Relaxed structures from a DFT study of interstitial As in HfZrO4 (P-1)

They can include metastable forms and reference structures, such as a clean host or a free molecule. Learned potentials proposed many of the starting structures, and made any amorphous part.

A periodic cell (AsHf24O96Zr24, charge +1), relaxed in r2SCAN:
145
Lattice="4.2063 -10.4216 -5.2528 -4.2767 -10.3946 5.2606 -6.9153 -0.0147 -10.4522" pbc="T T T"
Zr -3.634 -10.671 -14.207
O -2.481 -9.068 -12.998
O -4.316 -11.297 -12.272
O -4.31 -6.105 -12.261
Zr -0.92 -10.217 -11.988
Hf -3.162 -12.811 -11.557
Hf -3.147 -7.623 -11.556
O -4.883 -13.872 -11.263
O -4.859 -8.697 -11.259
O -6.744 -16.897 -10.551
O -1.586 -11.703 -10.6
O -6.693 -6.516 -10.558
O -6.716 -11.697 -10.547
O -2.053 -9.155 -10.368
O -3.932 -17.357 -9.652
O -3.909 -12.155 -9.655
O -3.886 -6.978 -9.653
Hf -5.703 -18.354 -9.364
Hf -5.621 -13.23 -9.36
Hf -5.607 -8.041 -9.358
Hf -0.49 -8.034 -9.393
Hf -5.653 -2.88 -9.367
Zr -7.887 -15.832 -8.92
Zr -2.725 -15.843 -8.944
Zr -7.848 -10.635 -8.927
Zr -2.714 -10.644 -8.941
Zr -7.84 -5.452 -8.921
Zr -2.705 -5.451 -8.945
O -4.459 -14.749 -8.656
O 0.653 -9.563 -8.697
O -4.452 -4.373 -8.677
O -4.454 -9.555 -8.643
O -1.136 -11.785 -7.974
O -1.107 -6.572 -7.977
O -6.213 -1.352 -7.992
O -6.286 -16.963 -7.946
O -6.287 -11.786 -7.917
O -6.236 -6.583 -7.939
O -6.758 -14.285 -7.709
O -1.638 -14.275 -7.735
O -6.764 -9.081 -7.67
O -1.62 -9.062 -7.743
O -6.74 -3.849 -7.723
O 1.68 -11.294 -7.056
O -3.445 -16.507 -7.02
O -8.636 -11.378 -7.026
O -3.431 -11.299 -7.018
O -8.521 -6.053 -6.984
O -3.408 -6.082 -7.027
Zr -0.044 -10.198 -6.757
Zr -5.157 -15.416 -6.735
Zr -5.135 -10.181 -6.707
Zr -5.135 -4.979 -6.74
Hf -2.28 -18.013 -6.295
Hf -7.341 -12.896 -6.294
Hf -2.261 -12.812 -6.317
Hf -7.327 -7.553 -6.295
Hf -2.219 -7.593 -6.331
O 1.146 -8.672 -6.057
O -9.102 -8.584 -6.076
O -3.999 -19.094 -6.027
O -9.112 -13.893 -6
O -3.985 -13.886 -6.029
O -3.912 -8.669 -6.035
O -3.955 -3.466 -6.043
O -0.652 -6.48 -5.35
O -5.851 -16.905 -5.333
O -0.71 -16.91 -5.334
O -5.79 -11.706 -5.294
O -0.699 -11.7 -5.35
O -5.785 -6.446 -5.314
As -8.626 -10.42 -5.2
O -1.202 -14.357 -5.113
O -6.303 -14.348 -5.103
O -1.154 -9.137 -5.113
O -6.141 -9.044 -5.054
O -6.282 -3.914 -5.105
O -1.142 -3.927 -5.128
O -3.036 -17.366 -4.41
O -3 -12.164 -4.407
O 2.059 -12.168 -4.429
O 2.131 -6.951 -4.435
O -2.954 -6.926 -4.432
O -3.001 -1.757 -4.437
O -8.159 -12.231 -4.332
Hf -4.709 -13.243 -4.124
Hf 0.366 -13.244 -4.133
Hf -4.64 -7.983 -4.108
Hf 0.408 -8.025 -4.146
Hf -4.714 -2.829 -4.132
Zr -1.835 -15.847 -3.699
Zr -1.809 -10.639 -3.707
Zr -1.788 -5.415 -3.705
Zr -6.715 -10.568 -3.591
O -3.566 -14.756 -3.422
O 1.554 -14.756 -3.437
O -8.615 -9.45 -3.375
O -3.534 -9.542 -3.407
O 1.578 -9.538 -3.444
O -3.534 -4.33 -3.424
O -0.245 -16.971 -2.714
O -5.272 -11.8 -2.673
O -0.233 -11.775 -2.72
O -5.351 -6.561 -2.704
O -0.215 -6.561 -2.728
O -0.856 -19.431 -2.528
O -5.884 -14.26 -2.489
O -0.746 -14.264 -2.487
O -0.717 -9.052 -2.489
O -0.708 -3.854 -2.506
O -5.794 -9.046 -2.434
O -2.564 -16.475 -1.781
O -7.628 -11.256 -1.773
O -2.506 -11.274 -1.766
O -2.525 -6.084 -1.787
Zr -4.294 -15.384 -1.503
Zr 0.851 -15.386 -1.518
Zr -4.212 -10.189 -1.45
Zr 0.86 -10.193 -1.522
Zr -4.271 -5 -1.506
Zr 0.873 -4.995 -1.52
Hf -1.421 -17.988 -1.079
Hf -6.503 -12.803 -1.065
Hf -1.363 -12.803 -1.07
Hf -1.345 -7.586 -1.079
Hf -1.419 -2.431 -1.103
O -3.094 -13.865 -0.792
O -3.059 -8.657 -0.774
O -3.106 -3.488 -0.779
O 0.082 -1.371 -0.156
O -4.944 -11.684 -0.089
O -0.342 -19.527 0.093
O -0.279 -14.327 0.13
O -5.391 -9.126 0.141
O -0.267 -9.134 0.136
O -0.275 -3.969 0.104
O -2.13 -12.138 0.826
O -2.103 -6.951 0.834
Hf -3.849 -13.217 1.094
Hf -3.832 -8.007 1.116
Zr -6.123 -10.621 1.502
O -2.684 -14.724 1.819
O -2.708 -9.556 1.822
O -4.542 -11.763 2.485
Zr -3.617 -10.238 3.645

A periodic cell (AsHf24O96Zr24, charge +3), relaxed in r2SCAN:
145
Lattice="4.2063 -10.4216 -5.2528 -4.2767 -10.3946 5.2606 -6.9153 -0.0147 -10.4522" pbc="T T T"
Zr -3.638 -10.678 -14.173
O -2.525 -9.072 -12.989
O -4.296 -6.091 -12.279
O -4.326 -11.296 -12.246
Zr -0.943 -10.212 -12
Hf -3.123 -7.595 -11.569
Hf -3.166 -12.814 -11.545
O -4.89 -13.88 -11.281
O -4.856 -8.666 -11.298
O -6.713 -11.726 -10.566
O -1.579 -11.707 -10.587
O -6.753 -6.459 -10.626
O -6.69 -1.3 -10.56
O -6.724 -16.912 -10.548
O -2.056 -9.145 -10.37
O -3.885 -6.928 -9.689
O -3.897 -12.173 -9.645
O -3.827 -17.466 -9.417
Hf -5.609 -13.263 -9.377
Hf -5.545 -8.025 -9.426
Hf -0.488 -8.033 -9.389
Hf -5.567 -2.795 -9.38
Hf -5.75 -18.474 -9.326
Zr -7.787 -10.758 -8.966
Zr -2.688 -10.647 -8.958
Zr -7.812 -5.257 -8.997
Zr -7.863 -15.841 -8.932
Zr -2.682 -5.428 -8.943
Zr -2.667 -15.707 -8.795
O -4.458 -14.789 -8.665
O 0.654 -9.576 -8.705
O -4.444 -4.347 -8.656
O -4.403 -9.512 -8.647
O -6.38 -6.604 -8.096
O -6.245 -11.806 -7.959
O -1.131 -11.786 -7.967
O -1.13 -6.575 -7.968
O -6.26 -16.991 -7.943
O -6.23 -1.369 -7.947
O -6.74 -9.183 -7.802
O -6.759 -14.271 -7.716
O -1.624 -14.253 -7.719
O -1.627 -9.061 -7.735
Hf -8.292 -7.887 -7.684
O -6.748 -3.855 -7.746
O -8.581 -11.291 -7.021
O -3.427 -11.274 -7.026
O 1.697 -11.286 -7.045
O -3.473 -6.136 -7.035
O -8.612 -6.005 -7.033
O -3.416 -16.418 -6.939
Zr -5.106 -10.189 -6.751
Zr -0.043 -10.191 -6.76
Zr -5.149 -4.984 -6.782
Zr -5.198 -15.384 -6.711
Hf -2.313 -18.014 -6.312
Hf -7.388 -12.796 -6.298
Hf -2.27 -12.79 -6.299
Hf -2.243 -7.61 -6.319
O -4.034 -19.061 -6.062
O 1.156 -8.671 -6.074
O -9.098 -13.868 -6.01
O -4.009 -13.836 -6.045
O -9.249 -8.614 -6.049
O -3.964 -3.5 -6.048
O -3.981 -8.677 -5.943
As -7.078 -7.594 -5.516
O -0.68 -6.491 -5.364
O -5.841 -16.877 -5.319
O -0.707 -16.915 -5.312
O -0.693 -11.694 -5.347
O -5.835 -11.619 -5.317
O -5.738 -6.472 -5.172
O -6.308 -14.314 -5.092
O -1.182 -14.346 -5.131
O -1.16 -9.14 -5.121
O -6.273 -3.941 -5.107
O -1.151 -3.941 -5.126
O -6.25 -9.069 -4.945
O -3.018 -17.398 -4.389
O -8.129 -12.155 -4.389
O 2.11 -12.172 -4.443
O -3.01 -12.141 -4.411
O -2.933 -6.959 -4.37
O 2.145 -6.966 -4.447
O -2.983 -1.785 -4.425
Hf 0.372 -13.216 -4.164
Hf 0.414 -8.02 -4.163
Hf -4.73 -13.213 -4.129
Hf -4.692 -2.819 -4.14
Hf -4.553 -8.031 -3.97
Zr -1.864 -15.829 -3.705
Zr -1.78 -10.647 -3.698
Zr -1.777 -5.407 -3.694
Zr -6.968 -10.662 -3.618
O 1.518 -14.742 -3.491
O 1.557 -9.557 -3.452
O -3.591 -14.749 -3.443
O -8.709 -9.554 -3.444
O -3.494 -9.56 -3.352
O -3.552 -4.361 -3.415
O -0.221 -6.565 -2.755
O -0.251 -16.999 -2.721
O -5.367 -11.782 -2.687
O -0.225 -11.773 -2.726
O -5.329 -6.562 -2.638
O -5.888 -14.269 -2.479
O -0.77 -14.255 -2.515
O -0.727 -9.049 -2.495
O -0.71 -3.844 -2.514
O -5.815 -9.068 -2.426
O -2.55 -16.474 -1.784
O -2.525 -11.296 -1.776
O -7.684 -11.29 -1.749
O -2.503 -6.082 -1.719
Zr -4.295 -15.4 -1.502
Zr 0.801 -15.369 -1.529
Zr -4.26 -10.227 -1.464
Zr 0.86 -10.19 -1.531
Zr -4.223 -4.99 -1.475
Zr 0.899 -4.977 -1.548
Hf -1.403 -18.004 -1.082
Hf -6.503 -12.824 -1.06
Hf -1.389 -12.818 -1.09
Hf -1.329 -7.618 -1.097
Hf -1.359 -2.389 -1.097
O -3.113 -13.872 -0.8
O -3.063 -3.448 -0.811
O -3.084 -8.67 -0.734
O -4.95 -11.699 -0.076
O -0.345 -19.563 0.127
O -0.294 -14.329 0.117
O -5.441 -9.151 0.14
O -0.267 -9.135 0.117
O -0.225 -3.865 0.075
O -2.163 -12.131 0.807
O -2.056 -7.012 0.98
Hf -3.862 -13.229 1.098
Hf -3.984 -8.014 1.056
Zr -6.11 -10.642 1.547
O -2.682 -14.736 1.792
O -2.545 -9.373 1.906
O -4.476 -11.746 2.522
O -4.96 -9.071 2.724
Zr -3.452 -10.258 3.748

A periodic cell (AsHf24O96Zr24, charge +5), relaxed in r2SCAN:
145
Lattice="4.2063 -10.4216 -5.2528 -4.2767 -10.3946 5.2606 -6.9153 -0.0147 -10.4522" pbc="T T T"
Zr -3.682 -10.693 -14.175
O -2.549 -9.128 -13.022
O -4.341 -11.325 -12.25
O -4.275 -6.093 -12.256
Zr -1.057 -10.372 -11.968
Hf -3.16 -7.636 -11.558
Hf -3.202 -12.848 -11.543
O -4.854 -8.705 -11.267
O -4.873 -13.917 -11.231
O -6.789 -16.923 -10.573
O -1.616 -11.737 -10.563
O -6.674 -6.5 -10.55
O -6.683 -1.306 -10.554
O -6.69 -11.732 -10.547
O -1.985 -9.17 -10.372
O -3.863 -6.985 -9.657
O -3.896 -12.201 -9.623
Hf -6 -18.453 -9.517
O -3.898 -17.542 -9.417
Hf -5.603 -8.036 -9.37
Hf -0.522 -7.983 -9.357
Hf -5.622 -2.844 -9.382
Hf -5.61 -13.259 -9.349
Zr -2.716 -5.435 -8.95
Zr -7.918 -15.842 -8.919
Zr -2.595 -15.689 -8.938
Zr -7.809 -10.671 -8.925
Zr -2.728 -10.654 -8.921
Zr -7.798 -5.427 -8.894
O 0.688 -9.497 -8.769
O -4.434 -4.34 -8.663
O -4.412 -14.825 -8.629
O -4.443 -9.559 -8.644
O -6.247 -17.052 -7.955
O -1.125 -11.776 -7.957
O -1.106 -6.562 -7.976
As -3.702 -18.421 -7.902
O -6.25 -11.805 -7.932
O -6.233 -6.593 -7.919
O -6.225 -1.369 -7.94
O -1.616 -9.042 -7.753
O -6.739 -14.301 -7.707
O -1.635 -14.267 -7.733
O -6.753 -9.075 -7.717
O -6.731 -3.859 -7.711
O -3.464 -16.805 -7.122
O 1.696 -11.271 -7.061
O -8.551 -11.294 -6.992
O -3.429 -11.301 -7.003
O -3.413 -6.078 -7.023
O -8.521 -6.106 -6.892
Zr -0.054 -10.204 -6.774
Zr -5.132 -4.987 -6.752
Zr -5.246 -15.392 -6.722
Zr -5.15 -10.21 -6.736
O -4.068 -19.004 -6.267
Hf -7.412 -12.822 -6.313
Hf -2.252 -12.801 -6.285
Hf -7.367 -7.681 -6.336
Hf -2.234 -7.587 -6.321
O 1.086 -8.652 -6.094
Hf -1.915 -17.882 -6.013
O -3.935 -13.994 -6.007
O -9.116 -13.886 -6
O -9.164 -8.664 -5.973
O -3.98 -8.647 -6.017
O -3.949 -3.446 -6.042
O -5.824 -16.902 -5.336
O -5.815 -11.744 -5.327
O -0.704 -11.667 -5.33
O -5.9 -6.488 -5.277
O -0.681 -6.473 -5.342
O -0.525 -16.784 -5.204
O -6.309 -14.345 -5.11
O -1.162 -14.306 -5.107
O -6.308 -9.18 -5.113
O -1.206 -9.13 -5.112
O -6.237 -3.913 -5.109
O -1.149 -3.903 -5.123
O -3.002 -17.296 -4.451
O 2.116 -12.186 -4.434
O -8.178 -12.112 -4.409
O -3.041 -12.125 -4.409
O 2.152 -7.007 -4.436
O -2.999 -6.915 -4.418
O -2.992 -1.696 -4.449
Hf -4.682 -7.946 -4.184
Hf -4.72 -13.252 -4.128
Hf 0.403 -13.216 -4.13
Hf 0.392 -8.026 -4.145
Hf -4.655 -2.784 -4.133
Zr -6.894 -10.754 -3.756
Zr -1.826 -10.616 -3.719
Zr -1.762 -5.407 -3.701
Zr -1.797 -15.737 -3.614
O 1.531 -9.567 -3.453
O 1.568 -14.767 -3.422
O -3.55 -14.711 -3.387
O -8.703 -9.396 -3.387
O -3.501 -4.291 -3.416
O -3.733 -9.524 -3.337
O -0.258 -16.974 -2.677
O -0.271 -11.764 -2.732
O -5.376 -11.707 -2.696
O -0.196 -6.568 -2.726
O -6.286 -8.721 -2.598
O -5.26 -6.477 -2.616
O -0.748 -19.465 -2.525
O -0.724 -14.256 -2.477
O -5.875 -14.216 -2.491
O -0.767 -9.053 -2.498
O -0.69 -3.845 -2.498
O -2.586 -16.459 -1.779
O -7.71 -11.233 -1.81
O -2.466 -6.041 -1.752
O -2.49 -11.256 -1.735
Zr -4.312 -15.35 -1.48
Zr 0.866 -15.415 -1.514
Zr 0.835 -10.198 -1.518
Zr 0.876 -4.997 -1.51
Zr -4.149 -4.913 -1.499
Zr -4.13 -10.251 -1.43
Hf -1.486 -18.01 -1.142
Hf -6.517 -12.77 -1.058
Hf -1.328 -7.59 -1.068
Hf -1.321 -2.38 -1.093
Hf -1.34 -12.831 -1.038
O -3.091 -13.853 -0.783
O -3.087 -8.616 -0.756
O -3.049 -3.396 -0.788
O -4.936 -11.666 -0.071
O -0.445 -19.599 0.051
O -0.272 -14.354 0.133
O -5.366 -9.09 0.116
O -0.256 -9.148 0.113
O -0.254 -3.934 0.12
O -2.111 -12.155 0.837
O -2.02 -6.979 0.901
Hf -3.842 -13.211 1.115
Hf -3.706 -8.008 1.212
Zr -6.071 -10.603 1.567
O -2.685 -14.746 1.81
O -2.63 -9.567 1.829
O -4.478 -11.751 2.532
Zr -3.39 -10.237 3.709

A periodic cell (AsHf24O96Zr24, charge -2, atomic moments summing to 0.8 μB), relaxed in r2SCAN:
145
Lattice="4.2063 -10.4216 -5.2528 -4.2767 -10.3946 5.2606 -6.9153 -0.0147 -10.4522" pbc="T T T"
Zr -3.6 -10.642 -14.195
O -2.508 -9.147 -12.959
O -4.309 -11.232 -12.307
O -4.335 -6.093 -12.246
Zr -0.923 -10.227 -11.997
Hf -3.178 -12.779 -11.594
Hf -3.153 -7.633 -11.538
O -4.988 -13.665 -11.445
O -4.893 -8.678 -11.262
O -1.568 -11.696 -10.594
O -6.764 -11.647 -10.573
O -6.71 -6.494 -10.557
O -6.682 -1.299 -10.572
O -2.05 -9.143 -10.354
O -3.974 -11.983 -9.803
O -3.897 -6.958 -9.647
As -4.942 -15.719 -9.545
Hf -5.629 -13.167 -9.406
Hf -5.621 -8.025 -9.35
Hf -0.482 -8.018 -9.403
Hf -5.6 -2.845 -9.372
Hf -5.592 -18.48 -9.341
Zr -2.716 -10.64 -8.966
Zr -2.684 -5.446 -8.971
Zr -7.821 -15.841 -8.926
Zr -2.573 -15.789 -8.886
Zr -7.868 -10.626 -8.925
Zr -7.83 -5.452 -8.919
O 0.676 -9.559 -8.7
O -4.43 -4.351 -8.672
O -4.437 -9.514 -8.643
O -4.1 -14.023 -8.274
O -6.288 -11.751 -7.956
O -1.148 -11.784 -7.998
O -1.108 -6.576 -7.974
O -6.237 -1.405 -7.954
O -6.223 -6.567 -7.942
O -6.407 -17.144 -7.849
O -1.518 -14.281 -7.705
O -6.809 -14.246 -7.702
O -6.756 -9.056 -7.707
O -1.617 -9.061 -7.741
O -6.744 -3.878 -7.717
O -3.379 -16.447 -7.006
O -8.578 -11.276 -6.989
O -3.443 -11.314 -7.041
O 1.687 -11.305 -7.05
O -8.554 -6.145 -7.037
O -3.405 -6.082 -7.029
Zr -5.137 -15.37 -6.84
Zr -0.062 -10.221 -6.768
Zr -5.162 -10.213 -6.75
Zr -5.141 -4.981 -6.745
Hf -2.278 -18.016 -6.335
Hf -2.33 -12.856 -6.335
Hf -7.402 -12.815 -6.299
Hf -7.363 -7.623 -6.257
Hf -2.257 -7.606 -6.326
O -4.017 -19.068 -6.066
O 1.126 -8.706 -6.053
O -9.141 -13.864 -6.017
O -3.961 -8.68 -6.043
O -9.119 -8.646 -6.019
O -3.929 -3.47 -6.04
O -3.929 -13.999 -5.845
O -0.724 -11.728 -5.376
O -0.689 -6.502 -5.352
O -5.836 -16.891 -5.32
O -0.709 -16.907 -5.341
O -5.82 -11.736 -5.336
O -5.756 -6.459 -5.328
O -1.16 -14.355 -5.112
O -6.33 -14.334 -5.101
O -6.224 -9.223 -5.137
O -1.18 -9.156 -5.125
O -6.247 -3.878 -5.11
O -1.141 -3.938 -5.116
O -3.028 -17.37 -4.423
O -8.142 -12.184 -4.387
O 2.113 -12.162 -4.441
O -3.04 -12.146 -4.426
O -2.997 -6.968 -4.415
O 2.085 -6.948 -4.437
O -2.967 -1.747 -4.421
Hf 0.404 -8.03 -4.153
O -7.811 -7.378 -4.247
Hf -4.751 -13.263 -4.108
Hf 0.394 -13.242 -4.143
Hf -4.732 -8.04 -4.137
Hf -4.677 -2.809 -4.138
Zr -1.841 -15.837 -3.707
Zr -6.95 -10.658 -3.697
Zr -1.834 -10.652 -3.723
Zr -1.802 -5.444 -3.717
O 1.557 -14.77 -3.46
O 1.565 -9.543 -3.467
O -3.557 -14.736 -3.36
O -8.745 -9.672 -3.435
O -3.557 -9.537 -3.43
O -3.515 -4.347 -3.44
O -0.275 -16.972 -2.748
O -5.37 -11.773 -2.703
O -0.243 -11.768 -2.746
O -5.263 -6.616 -2.671
O -0.222 -6.574 -2.731
O -0.778 -19.471 -2.501
O -5.882 -14.265 -2.474
O -0.762 -14.255 -2.519
O -5.873 -9.081 -2.49
O -0.731 -9.061 -2.497
O -0.712 -3.847 -2.505
O -2.587 -16.503 -1.794
O -7.662 -11.288 -1.758
O -2.559 -11.275 -1.802
O -2.493 -6.075 -1.783
Zr -4.291 -15.39 -1.488
Zr 0.849 -15.382 -1.503
Zr -4.274 -10.186 -1.508
Zr 0.859 -10.184 -1.534
Zr -4.211 -4.995 -1.472
Zr 0.882 -4.99 -1.536
Hf -1.441 -18.016 -1.092
Hf -6.492 -12.794 -1.061
Hf -1.378 -12.804 -1.091
Hf -1.35 -7.603 -1.08
Hf -1.334 -2.389 -1.084
O -3.127 -13.844 -0.798
O -3.084 -8.663 -0.799
O -3.043 -3.464 -0.792
O 0.029 -16.946 -0.165
O -4.939 -11.674 -0.087
O -0.297 -19.548 0.116
O -0.42 -14.255 0.081
O -5.405 -9.119 0.131
O -0.283 -9.106 0.131
O -0.255 -3.928 0.114
O -2.158 -12.11 0.816
O -2.119 -6.943 0.804
Hf -3.84 -13.22 1.113
Hf -3.839 -8 1.105
Zr -6.064 -10.614 1.549
O -2.677 -14.729 1.807
O -2.676 -9.512 1.821
O -4.484 -11.751 2.528
Zr -3.391 -10.168 3.74

A periodic cell (AsHf24O96Zr24, atomic moments summing to 0.7 μB), relaxed in r2SCAN:
145
Lattice="4.2063 -10.4216 -5.2528 -4.2767 -10.3946 5.2606 -6.9153 -0.0147 -10.4522" pbc="T T T"
Zr -3.621 -10.68 -14.19
O -2.521 -9.077 -12.979
O -4.321 -11.302 -12.282
O -4.299 -6.102 -12.288
Zr -0.913 -10.2 -11.996
Hf -3.114 -12.772 -11.553
Hf -3.136 -7.597 -11.568
O -4.876 -13.814 -11.282
O -4.852 -8.686 -11.262
O -6.73 -11.686 -10.561
O -1.56 -11.667 -10.581
O -6.696 -6.502 -10.563
O -6.676 -1.321 -10.571
O -2.058 -9.128 -10.362
As -4.493 -15.651 -10.326
O -3.946 -12.056 -9.724
O -3.897 -6.944 -9.67
Hf -5.711 -18.509 -9.366
Hf -5.646 -13.185 -9.351
Hf -5.602 -8.028 -9.366
Hf -0.495 -8.036 -9.392
Hf -5.597 -2.847 -9.366
Zr -7.863 -15.862 -8.971
Zr -2.717 -10.635 -8.955
Zr -7.86 -10.634 -8.933
Zr -7.831 -5.466 -8.942
Zr -2.702 -5.442 -8.948
Zr -2.531 -15.732 -8.814
O 0.691 -9.538 -8.683
O -4.437 -9.521 -8.638
O -4.435 -4.346 -8.646
O -4.211 -14.307 -8.34
O -6.263 -16.975 -7.984
O -1.144 -11.77 -7.977
O -1.123 -6.575 -7.977
O -6.277 -11.765 -7.946
O -6.251 -6.571 -7.931
O -6.225 -1.386 -7.949
O -6.742 -14.278 -7.743
O -1.526 -14.254 -7.671
O -6.749 -9.07 -7.714
O -1.623 -9.065 -7.739
O -6.754 -3.887 -7.677
O -8.702 -6.363 -7.231
O -3.441 -16.489 -7.052
O 1.688 -11.313 -7.06
O -8.58 -11.311 -7.02
O -3.457 -11.331 -7.038
O -3.423 -6.097 -7.029
Zr -0.058 -10.224 -6.772
Zr -5.164 -15.353 -6.725
Zr -5.159 -10.203 -6.734
Zr -5.137 -4.979 -6.707
Hf -2.284 -18.013 -6.332
Hf -7.41 -12.809 -6.301
Hf -2.289 -12.816 -6.296
Hf -7.367 -7.65 -6.31
Hf -2.253 -7.609 -6.323
O -4.008 -19.081 -6.037
O -9.11 -13.898 -6.004
O -9.094 -8.739 -5.983
O -3.97 -8.688 -6.029
O 1.119 -8.719 -6.041
O -3.902 -3.469 -6.035
O -3.921 -13.966 -5.867
O -0.73 -16.901 -5.359
O -0.709 -11.717 -5.353
O -0.687 -6.504 -5.355
O -5.848 -16.886 -5.336
O -5.834 -11.707 -5.332
O -5.796 -6.488 -5.303
O -6.311 -14.332 -5.107
O -1.156 -14.348 -5.108
O -1.184 -9.155 -5.121
O -6.29 -9.149 -5.108
O -1.135 -3.93 -5.121
O -6.147 -3.83 -5.056
O 2.108 -12.159 -4.451
O -3.067 -17.347 -4.446
O -8.154 -12.163 -4.406
O -3.032 -12.139 -4.408
O -8.142 -7.076 -4.35
O -2.999 -6.954 -4.426
O 2.08 -6.962 -4.444
O -2.947 -1.715 -4.44
Hf -4.75 -13.23 -4.099
Hf 0.388 -13.23 -4.144
Hf -4.719 -8.027 -4.133
Hf 0.394 -8.045 -4.145
Hf -4.629 -2.779 -4.113
Zr -1.898 -15.831 -3.749
Zr -6.969 -10.638 -3.694
Zr -1.826 -10.641 -3.705
Zr -1.796 -5.439 -3.725
O -3.585 -14.731 -3.375
O 1.555 -14.743 -3.431
O -8.718 -9.576 -3.411
O -3.555 -9.537 -3.426
O 1.576 -9.548 -3.444
O -3.507 -4.33 -3.423
O -0.332 -16.983 -2.793
O -5.376 -11.753 -2.708
O -0.23 -11.77 -2.729
O -5.274 -6.59 -2.68
O -0.21 -6.574 -2.737
O -0.76 -19.472 -2.509
O -5.885 -14.252 -2.479
O -0.809 -14.24 -2.533
O -5.877 -9.054 -2.494
O -0.722 -9.069 -2.501
O -0.695 -3.854 -2.504
O -2.588 -16.502 -1.801
O -7.673 -11.278 -1.772
O -2.549 -11.281 -1.79
O -2.497 -6.086 -1.817
Zr 0.681 -15.49 -1.643
Zr -4.298 -15.388 -1.488
Zr -4.275 -10.181 -1.511
Zr 0.87 -10.189 -1.523
Zr -4.189 -4.992 -1.46
Zr 0.887 -4.992 -1.537
Hf -1.471 -18.048 -1.108
Hf -6.488 -12.782 -1.07
Hf -1.379 -12.799 -1.083
Hf -1.343 -7.598 -1.102
Hf -1.326 -2.39 -1.092
O -3.105 -13.866 -0.79
O -3.071 -8.674 -0.81
O -3.03 -3.472 -0.779
O 0.035 -17.008 -0.17
O -4.917 -11.671 -0.093
O -0.341 -19.593 0.102
O -0.338 -14.32 0.079
O -5.4 -9.11 0.125
O -0.261 -9.117 0.121
O -0.244 -3.932 0.115
O -2.15 -6.893 0.713
O -2.132 -12.132 0.815
Hf -3.841 -13.218 1.107
Hf -3.822 -8.012 1.073
Zr -6.048 -10.601 1.547
O -2.669 -14.729 1.809
O -2.653 -9.503 1.813
O -4.48 -11.756 2.52
Zr -3.388 -10.189 3.73
